Relaxed structures from a DFT study of these cases:
- dichlorodimethylsilane adsorbed on amorphous SiO2 with 4.1 OH per nm²
- the reaction O-H* + SiMe2Cl2 → O-SiMe2Cl* + HCl (SiMe2Cl2 = dichlorodimethylsilane) on amorphous SiO2 with 4.1 OH per nm²

They can include metastable forms and reference structures, such as a clean host or a free molecule. Learned potentials proposed many of the starting structures, and made any amorphous part.

A slab (C2Cl2H18O60Si30), relaxed in r2SCAN+rVV10 with the first 34 atoms held:
112
Lattice="12.0481 0 0 -0.1842 12.0409 0 0 0 30" pbc="T T F"
H 6.495 8.504 6
H 1.397 2.37 6.221
H 5.891 4.253 6.189
H 11.44 11.547 6.236
O 0.269 11.59 6.618
O 0.771 2.226 6.933
O 8.161 3.645 7.092
H 10.634 4.226 7.212
Si 6.606 3.958 7.436
Si 6.571 8.685 7.449
Si 0.771 0.764 7.654
O 7.192 10.182 7.744
H 2.94 4.14 7.884
Si 9.444 3.98 8.027
O 5.941 2.668 8.148
O 7.549 7.546 8.092
O 5.076 8.57 8.086
O 2.237 0.405 8.21
O 6.488 5.182 8.481
O 9.145 0.083 8.704
O 11.695 0.874 8.784
O 9.067 5.368 8.81
O 3.884 10.753 8.875
O 9.703 2.679 8.951
Si 7.654 6.183 8.968
Si 7.948 10.878 9
Si 3.326 0.06 9.346
Si 10.2 1.178 9.301
Si 4.285 9.267 9.312
O 8.806 9.659 9.647
O 2.968 8.441 9.835
O 6.863 11.426 10.101
O 5.329 9.28 10.562
O 2.308 11.819 10.685
Si 3.015 4.297 9.33
O 3.014 5.893 9.465
O 4.472 1.163 9.66
Si 5.366 2.514 9.67
O 4.383 3.746 9.99
O 1.802 3.601 10.15
O 7.315 6.418 10.534
Si 2.846 7.023 10.574
O 6.527 2.619 10.814
O 10.354 1.098 10.902
Si 9.198 9.467 11.213
O 1.397 6.8 11.274
O 11.726 3.287 11.548
O 10.686 9.986 11.49
O 4.125 7.032 11.587
Si 1.294 3.319 11.665
O 8.996 7.954 11.714
Si 7.111 11.488 11.705
O 9.043 3.181 11.773
Si 10.454 2.366 11.914
Si 4.958 8.405 11.913
O 7.974 0.858 12.036
Si 7.614 2.429 12.007
Si 7.65 7.079 11.964
Si 2.007 0.288 12.138
O 8.178 10.354 12.101
O 1.948 1.921 12.199
O 0.329 11.792 12.366
O 6.402 7.992 12.494
O 1.686 4.588 12.634
Si 1.162 6.134 12.74
O 5.871 11.327 12.731
Si 11.43 10.573 12.799
O 3.972 9.267 12.852
O 7.928 6.036 13.163
O 11.7 6.164 13.343
O 0.251 9.323 13.341
O 2.763 11.631 13.266
O 10.729 1.831 13.404
O 7.14 2.749 13.523
O 1.959 7.176 13.715
O 10.352 11.209 13.853
Si 3.371 10.289 13.957
H 3.845 5.192 14.184
Si 1.178 8.467 14.364
Si 5.962 11.273 14.383
Si 10.335 0.678 14.467
H 5.06 3.939 14.492
H 8.022 10.396 14.529
Si 8.245 6.439 14.717
O 9.694 7.185 14.734
O 8.787 0.96 14.835
Si 11.196 6.63 14.838
Si 7.414 1.845 14.876
O 2.291 9.504 14.884
O 7.13 10.243 14.862
O 4.574 10.69 14.939
O 6.257 0.722 14.964
C 4.443 4.71 14.958
H 7.009 8.287 15.152
H 5.103 5.464 15.397
O 7.101 7.349 15.378
O 0.138 7.793 15.415
Cl 2.074 2.591 15.477
O 8.393 5.082 15.609
O 11.311 0.727 15.75
H 9.295 4.947 15.948
O 11.149 5.353 15.853
H 11.62 1.571 16.084
H 7.583 3.7 16.051
O 7.292 2.772 16.172
Si 3.386 3.983 16.278
H -0.071 5.107 16.288
Cl 2.159 5.501 17.026
H 4.913 2.404 17.326
C 4.272 3.208 17.691
H 4.91 3.946 18.183
H 3.571 2.807 18.422

A slab (C2Cl2H18O60Si30), relaxed in r2SCAN+rVV10 with the first 34 atoms held:
112
Lattice="12.0481 0 0 -0.1842 12.0409 0 0 0 30" pbc="T T F"
H 6.495 8.504 6
H 1.397 2.37 6.221
H 5.891 4.253 6.189
H 11.44 11.547 6.236
O 0.269 11.59 6.618
O 0.771 2.226 6.933
O 8.161 3.645 7.092
H 10.634 4.226 7.212
Si 6.606 3.958 7.436
Si 6.571 8.685 7.449
Si 0.771 0.764 7.654
O 7.192 10.182 7.744
H 2.94 4.14 7.884
Si 9.444 3.98 8.027
O 5.941 2.668 8.148
O 7.549 7.546 8.092
O 5.076 8.57 8.086
O 2.237 0.405 8.21
O 6.488 5.182 8.481
O 9.145 0.083 8.704
O 11.695 0.874 8.784
O 9.067 5.368 8.81
O 3.884 10.753 8.875
O 9.703 2.679 8.951
Si 7.654 6.183 8.968
Si 7.948 10.878 9
Si 3.326 0.06 9.346
Si 10.2 1.178 9.301
Si 4.285 9.267 9.312
O 8.806 9.659 9.647
O 2.968 8.441 9.835
O 6.863 11.426 10.101
O 5.329 9.28 10.562
O 2.308 11.819 10.685
Si 3.018 4.301 9.329
O 3.027 5.897 9.459
O 4.472 1.163 9.66
Si 5.366 2.514 9.67
O 4.383 3.745 9.991
O 1.802 3.615 10.153
O 7.314 6.42 10.534
Si 2.849 7.022 10.572
O 6.527 2.62 10.812
O 10.353 1.098 10.902
Si 9.193 9.47 11.217
O 1.401 6.788 11.268
O 11.725 3.287 11.54
O 10.676 9.999 11.503
O 4.126 7.033 11.588
Si 1.292 3.322 11.664
O 8.996 7.956 11.714
Si 7.107 11.489 11.706
O 9.042 3.182 11.773
Si 10.455 2.367 11.912
Si 4.957 8.406 11.913
O 7.972 0.858 12.034
Si 7.614 2.43 12.006
Si 7.648 7.08 11.963
Si 2.006 0.289 12.136
O 8.17 10.353 12.105
O 1.947 1.923 12.193
O 0.328 11.8 12.367
O 6.402 7.995 12.493
O 1.678 4.585 12.646
Si 1.158 6.134 12.738
O 5.865 11.334 12.731
Si 11.423 10.587 12.81
O 3.969 9.268 12.851
O 7.922 6.036 13.162
O 11.694 6.17 13.334
O 2.756 11.63 13.266
O 10.735 1.838 13.403
O 0.24 9.332 13.35
O 7.138 2.749 13.521
O 1.953 7.18 13.71
O 10.368 11.236 13.878
Si 3.365 10.287 13.957
H 3.837 5.092 14.163
Si 1.168 8.467 14.364
Si 5.953 11.279 14.383
Si 10.327 0.71 14.487
H 5.157 3.962 14.511
H 8.012 10.405 14.528
Si 8.234 6.442 14.717
O 9.682 7.194 14.728
O 8.768 0.945 14.825
Si 11.182 6.629 14.83
Si 7.405 1.845 14.876
O 2.284 9.503 14.884
O 7.121 10.251 14.863
O 4.566 10.692 14.939
O 6.24 0.729 14.963
C 4.464 4.68 14.955
H 7.002 8.294 15.15
Cl 2.286 2.372 15.43
H 5.044 5.498 15.392
O 7.088 7.354 15.372
O 0.132 7.784 15.413
O 8.379 5.089 15.612
O 11.199 0.883 15.831
H -0.014 1.359 15.804
O 11.11 5.347 15.831
H 9.287 4.939 15.929
H 7.582 3.699 16.053
O 7.283 2.773 16.169
H 11.931 5.031 16.232
Si 3.445 3.885 16.264
Cl 2.087 5.312 16.957
H 5.037 2.429 17.388
C 4.338 3.199 17.715
H 4.913 3.988 18.205
H 3.64 2.774 18.437

A slab (C2Cl2H18O60Si30), relaxed in r2SCAN+rVV10 with the first 34 atoms held:
112
Lattice="12.0481 0 0 -0.1842 12.0409 0 0 0 30" pbc="T T F"
H 6.495 8.504 6
H 1.397 2.37 6.221
H 5.891 4.253 6.189
H 11.44 11.547 6.236
O 0.269 11.59 6.618
O 0.771 2.226 6.933
O 8.161 3.645 7.092
H 10.634 4.226 7.212
Si 6.606 3.958 7.436
Si 6.571 8.685 7.449
Si 0.771 0.764 7.654
O 7.192 10.182 7.744
H 2.94 4.14 7.884
Si 9.444 3.98 8.027
O 5.941 2.668 8.148
O 7.549 7.546 8.092
O 5.076 8.57 8.086
O 2.237 0.405 8.21
O 6.488 5.182 8.481
O 9.145 0.083 8.704
O 11.695 0.874 8.784
O 9.067 5.368 8.81
O 3.884 10.753 8.875
O 9.703 2.679 8.951
Si 7.654 6.183 8.968
Si 7.948 10.878 9
Si 3.326 0.06 9.346
Si 10.2 1.178 9.301
Si 4.285 9.267 9.312
O 8.806 9.659 9.647
O 2.968 8.441 9.835
O 6.863 11.426 10.101
O 5.329 9.28 10.562
O 2.308 11.819 10.685
Si 3.018 4.296 9.329
O 3.017 5.893 9.454
O 4.471 1.165 9.661
Si 5.367 2.515 9.67
O 4.386 3.747 9.989
O 1.809 3.599 10.157
O 7.326 6.42 10.538
Si 2.855 7.019 10.569
O 6.53 2.623 10.81
O 10.362 1.098 10.901
Si 9.199 9.473 11.213
O 1.409 6.781 11.272
O 10.684 10.005 11.487
O 11.731 3.286 11.553
O 4.137 7.028 11.573
Si 1.299 3.314 11.67
O 9.006 7.961 11.715
Si 7.111 11.49 11.704
O 9.047 3.182 11.771
Si 10.456 2.366 11.912
Si 4.962 8.4 11.912
O 7.978 0.859 12.02
Si 7.617 2.43 12.003
Si 7.659 7.085 11.968
Si 2.02 0.284 12.142
O 8.181 10.359 12.105
O 1.943 1.917 12.217
O 0.355 11.763 12.392
O 6.41 7.999 12.492
O 1.694 4.572 12.651
Si 1.185 6.124 12.741
O 5.873 11.33 12.733
O 3.967 9.26 12.846
Si 11.433 10.557 12.808
O 7.948 6.059 13.177
O 2.799 11.648 13.259
O 10.728 1.825 13.403
O 11.726 6.135 13.359
O 0.206 9.275 13.35
O 7.149 2.74 13.52
O 1.973 7.178 13.708
Si 3.375 10.289 13.947
O 10.377 11.205 13.881
Si 1.177 8.453 14.364
Si 5.956 11.274 14.385
Si 10.315 0.685 14.462
Cl 4.893 5.018 14.464
H 8.008 10.391 14.478
Si 8.245 6.458 14.736
O 8.755 0.906 14.798
Si 11.207 6.606 14.846
O 9.714 7.18 14.76
Si 7.403 1.834 14.868
O 2.251 9.546 14.854
O 7.134 10.253 14.861
O 4.574 10.673 14.941
O 6.235 0.723 14.967
H 7.019 8.328 15.16
H 1.892 4.779 15.432
O 7.138 7.399 15.41
O 0.167 7.753 15.431
O 8.364 5.106 15.639
O 11.267 0.939 15.748
H 9.276 4.925 15.924
O 11.116 5.323 15.853
H 7.584 3.691 16.035
H 11.885 4.768 16.005
O 7.36 2.747 16.176
H 2.552 3.408 16.327
C 2.43 4.493 16.339
Si 4.085 5.339 16.329
H 11.229 0.322 16.48
Cl 3.769 7.357 16.583
H 1.856 4.783 17.223
H 5.488 3.721 17.534
C 5.247 4.779 17.642
H 6.175 5.351 17.579
H 4.804 4.952 18.625

A slab (C2Cl2H18O60Si30), relaxed in r2SCAN+rVV10 with the first 34 atoms held:
112
Lattice="12.0481 0 0 -0.1842 12.0409 0 0 0 30" pbc="T T F"
H 6.495 8.504 6
H 1.397 2.37 6.221
H 5.891 4.253 6.189
H 11.44 11.547 6.236
O 0.269 11.59 6.618
O 0.771 2.226 6.933
O 8.161 3.645 7.092
H 10.634 4.226 7.212
Si 6.606 3.958 7.436
Si 6.571 8.685 7.449
Si 0.771 0.764 7.654
O 7.192 10.182 7.744
H 2.94 4.14 7.884
Si 9.444 3.98 8.027
O 5.941 2.668 8.148
O 7.549 7.546 8.092
O 5.076 8.57 8.086
O 2.237 0.405 8.21
O 6.488 5.182 8.481
O 9.145 0.083 8.704
O 11.695 0.874 8.784
O 9.067 5.368 8.81
O 3.884 10.753 8.875
O 9.703 2.679 8.951
Si 7.654 6.183 8.968
Si 7.948 10.878 9
Si 3.326 0.06 9.346
Si 10.2 1.178 9.301
Si 4.285 9.267 9.312
O 8.806 9.659 9.647
O 2.968 8.441 9.835
O 6.863 11.426 10.101
O 5.329 9.28 10.562
O 2.308 11.819 10.685
Si 3.01 4.289 9.33
O 2.997 5.884 9.472
O 4.472 1.163 9.66
Si 5.365 2.515 9.669
O 4.381 3.745 9.991
O 1.799 3.571 10.138
O 7.317 6.417 10.535
Si 2.84 7.023 10.573
O 6.529 2.621 10.811
O 10.352 1.094 10.903
Si 9.199 9.468 11.213
O 1.387 6.816 11.269
O 10.688 9.984 11.49
O 11.729 3.273 11.56
O 4.123 7.029 11.582
Si 1.298 3.309 11.659
O 8.997 7.955 11.715
Si 7.109 11.487 11.705
O 9.045 3.177 11.779
Si 10.454 2.356 11.923
Si 4.957 8.401 11.911
O 7.968 0.858 12.04
Si 7.613 2.431 12.007
Si 7.652 7.078 11.965
Si 2.009 0.283 12.142
O 8.179 10.355 12.101
O 1.956 1.918 12.213
O 0.332 11.786 12.37
O 6.401 7.988 12.493
O 1.7 4.594 12.599
Si 1.163 6.133 12.728
O 5.867 11.323 12.728
Si 11.429 10.568 12.802
O 3.97 9.261 12.85
O 7.939 6.039 13.163
O 11.706 6.141 13.344
O 2.764 11.626 13.269
O 10.721 1.818 13.415
O 0.243 9.316 13.352
O 7.129 2.756 13.518
O 1.96 7.169 13.708
O 10.347 11.206 13.852
Si 3.369 10.279 13.958
H 3.867 5.187 14.087
H 4.57 3.558 14.171
Si 1.175 8.454 14.367
Si 5.956 11.273 14.379
Si 10.309 0.667 14.475
H 8.015 10.388 14.505
C 4.337 4.457 14.746
Si 8.249 6.434 14.723
O 8.763 0.968 14.834
Si 11.201 6.605 14.841
O 9.702 7.175 14.756
Si 7.388 1.854 14.873
O 2.289 9.494 14.884
O 7.13 10.254 14.862
O 4.572 10.683 14.939
O 6.233 0.728 14.951
H 5.276 4.883 15.11
H 7 8.276 15.157
O 7.1 7.338 15.379
O 0.144 7.767 15.416
Cl 1.522 3.103 15.534
O 8.387 5.072 15.607
O 11.267 0.69 15.772
O 11.132 5.318 15.839
H 11.921 4.768 15.944
H 9.299 4.919 15.912
H 7.57 3.699 16.056
O 7.266 2.775 16.173
Si 3.279 4.049 16.196
H 11.367 1.493 16.287
H 4.36 2.006 16.966
Cl 2.622 5.792 17.077
C 4.046 2.937 17.444
H 4.936 3.406 17.867
H 3.348 2.705 18.249

A slab (C2ClH17O60Si30), relaxed in r2SCAN+rVV10 with the first 34 atoms held:
110
Lattice="12.0481 0 0 -0.1842 12.0409 0 0 0 30" pbc="T T F"
H 6.495 8.504 6
H 1.397 2.37 6.221
H 5.891 4.253 6.189
H 11.44 11.547 6.236
O 0.269 11.59 6.618
O 0.771 2.226 6.933
O 8.161 3.645 7.092
H 10.634 4.226 7.212
Si 6.606 3.958 7.436
Si 6.571 8.685 7.449
Si 0.771 0.764 7.654
O 7.192 10.182 7.744
H 2.94 4.14 7.884
Si 9.444 3.98 8.027
O 5.941 2.668 8.148
O 7.549 7.546 8.092
O 5.076 8.57 8.086
O 2.237 0.405 8.21
O 6.488 5.182 8.481
O 9.145 0.083 8.704
O 11.695 0.874 8.784
O 9.067 5.368 8.81
O 3.884 10.753 8.875
O 9.703 2.679 8.951
Si 7.654 6.183 8.968
Si 7.948 10.878 9
Si 3.326 0.06 9.346
Si 10.2 1.178 9.301
Si 4.285 9.267 9.312
O 8.806 9.659 9.647
O 2.968 8.441 9.835
O 6.863 11.426 10.101
O 5.329 9.28 10.562
O 2.308 11.819 10.685
Si 3.024 4.287 9.322
O 3.049 5.885 9.437
O 4.474 1.16 9.66
Si 5.366 2.511 9.664
O 4.385 3.738 9.995
O 1.809 3.57 10.124
O 7.336 6.417 10.541
Si 2.859 7.01 10.547
O 6.543 2.628 10.783
O 10.355 1.099 10.903
O 1.397 6.755 11.202
Si 9.174 9.496 11.224
O 10.645 10.05 11.51
Si 1.325 3.291 11.647
O 11.756 3.261 11.558
O 4.126 7.027 11.574
O 9.058 3.196 11.741
O 9.017 7.975 11.702
Si 7.084 11.509 11.712
Si 10.46 2.37 11.91
Si 4.971 8.388 11.913
O 7.968 0.876 12.029
Si 7.626 2.452 11.974
Si 7.694 7.078 11.968
Si 1.993 0.268 12.136
O 8.124 10.351 12.108
O 1.976 1.904 12.212
O 0.302 11.814 12.357
O 6.406 7.942 12.507
O 1.761 4.561 12.59
Si 1.171 6.087 12.664
O 5.828 11.406 12.734
Si 11.399 10.608 12.822
O 4.012 9.239 12.892
O 8.054 6.049 13.157
O 11.703 6.027 13.243
O 2.706 11.564 13.261
O 10.681 1.859 13.419
O 0.184 9.345 13.377
O 7.137 2.821 13.473
O 1.9 7.17 13.64
O 10.366 11.268 13.903
Si 3.326 10.238 13.971
Si 1.085 8.407 14.347
Si 5.863 11.406 14.391
Si 10.257 0.724 14.485
H 2.486 3.135 14.727
Si 8.395 6.467 14.705
O 8.683 0.945 14.793
Si 7.375 1.937 14.835
H 7.605 8.668 14.818
H 7.953 10.771 14.848
O 6.152 0.876 14.943
Si 11.454 6.186 14.865
O 8.35 8.056 14.917
O 2.242 9.419 14.873
O 7.053 10.435 14.93
O 4.498 10.759 14.942
O 9.883 6.012 15.131
O 0.025 7.643 15.327
H 1.306 2.143 15.601
O 0.181 5.01 15.639
C 2.089 2.898 15.715
O 7.401 5.61 15.689
H 6.464 5.826 15.662
O 11.125 0.86 15.845
H 7.469 3.867 15.981
O 7.473 2.899 16.107
H 2.897 2.465 16.309
H 10.785 1.452 16.519
Si 1.415 4.407 16.529
Cl 2.923 5.838 16.587
H -0.001 3.438 18.286
C 0.827 4.151 18.26
H 0.475 5.091 18.69
H 1.627 3.766 18.894

A slab (C2ClH17O60Si30), relaxed in r2SCAN+rVV10 with the first 34 atoms held:
110
Lattice="12.0481 0 0 -0.1842 12.0409 0 0 0 30" pbc="T T F"
H 6.495 8.504 6
H 1.397 2.37 6.221
H 5.891 4.253 6.189
H 11.44 11.547 6.236
O 0.269 11.59 6.618
O 0.771 2.226 6.933
O 8.161 3.645 7.092
H 10.634 4.226 7.212
Si 6.606 3.958 7.436
Si 6.571 8.685 7.449
Si 0.771 0.764 7.654
O 7.192 10.182 7.744
H 2.94 4.14 7.884
Si 9.444 3.98 8.027
O 5.941 2.668 8.148
O 7.549 7.546 8.092
O 5.076 8.57 8.086
O 2.237 0.405 8.21
O 6.488 5.182 8.481
O 9.145 0.083 8.704
O 11.695 0.874 8.784
O 9.067 5.368 8.81
O 3.884 10.753 8.875
O 9.703 2.679 8.951
Si 7.654 6.183 8.968
Si 7.948 10.878 9
Si 3.326 0.06 9.346
Si 10.2 1.178 9.301
Si 4.285 9.267 9.312
O 8.806 9.659 9.647
O 2.968 8.441 9.835
O 6.863 11.426 10.101
O 5.329 9.28 10.562
O 2.308 11.819 10.685
Si 3.022 4.285 9.323
O 3.035 5.883 9.442
O 4.473 1.161 9.66
Si 5.367 2.511 9.666
O 4.387 3.742 9.993
O 1.81 3.567 10.126
O 7.331 6.417 10.54
Si 2.857 7.012 10.548
O 6.537 2.625 10.793
O 10.358 1.1 10.902
O 1.397 6.774 11.217
Si 9.173 9.494 11.224
O 10.643 10.047 11.52
Si 1.323 3.289 11.65
O 11.754 3.268 11.555
O 4.127 7.025 11.572
O 9.055 3.195 11.733
O 9.017 7.971 11.697
Si 7.084 11.505 11.713
Si 10.459 2.374 11.907
Si 4.97 8.388 11.91
O 7.968 0.871 12.032
Si 7.627 2.447 11.98
Si 7.691 7.08 11.965
Si 1.99 0.265 12.136
O 8.119 10.344 12.107
O 1.97 1.898 12.203
O 0.303 11.804 12.371
O 6.403 7.942 12.507
O 1.76 4.565 12.587
Si 1.171 6.086 12.667
O 5.825 11.396 12.733
Si 11.383 10.611 12.838
O 4.004 9.232 12.889
O 8.046 6.049 13.155
O 11.702 6.036 13.246
O 2.706 11.563 13.262
O 10.68 1.869 13.415
O 0.162 9.338 13.399
O 7.156 2.815 13.486
O 1.904 7.156 13.664
O 10.349 11.28 13.907
Si 3.327 10.236 13.968
Si 1.08 8.405 14.352
Si 5.867 11.4 14.39
Si 10.271 0.749 14.504
Si 8.389 6.488 14.697
O 8.694 0.938 14.816
H 7.622 8.704 14.801
O 6.159 0.866 14.942
Si 7.384 1.927 14.852
Si 11.442 6.185 14.865
O 8.357 8.078 14.887
O 2.242 9.415 14.872
O 7.062 10.436 14.928
O 4.502 10.747 14.939
H 7.951 10.808 14.894
O 9.873 6.036 15.132
O 0.043 7.626 15.348
Cl 1.864 2.545 15.51
O 0.137 4.989 15.636
H 6.453 5.759 15.554
H 3.153 5.573 15.683
O 7.396 5.636 15.687
H 11.989 1.317 15.814
O 11.092 0.963 15.873
H 7.494 3.857 15.996
O 7.415 2.895 16.123
Si 1.274 4.263 16.543
C 2.773 5.334 16.678
H 3.563 4.835 17.242
H 2.528 6.273 17.182
H 11.715 3.071 17.948
C 0.529 3.714 18.135
H 1.248 3.158 18.738
H 0.189 4.576 18.714
